Relaxed crystal structures

Ni7Ga8 (Pm-3m), relaxed in r2SCAN:
{"group": "Pm-3m", "cell": {"a": 5.72}, "sites": [["Ni", "1b", 0.5, 0.5, 0.5], ["Ni", "3c", 0, 0.5, 0.5], ["Ni", "3d", 0.5, 0, 0], ["Ga", "8g", 0.2451, 0.2451, 0.2451]]}

NiGa (P213), relaxed in r2SCAN:
{"group": "P2_13", "cell": {"a": 4.608}, "sites": [["Ni", "4a", 0.1425, 0.1425, 0.1425], ["Ga", "4a", 0.8431, 0.8431, 0.8431]]}

LuNiGa5 (P4/mmm), relaxed in r2SCAN:
{"group": "P4/mmm", "cell": {"a": 4.179, "c": 6.641}, "sites": [["Lu", "1a", 0, 0, 0], ["Ni", "1b", 0, 0, 0.5], ["Ga", "1c", 0.5, 0.5, 0], ["Ga", "4i", 0, 0.5, 0.3051]]}
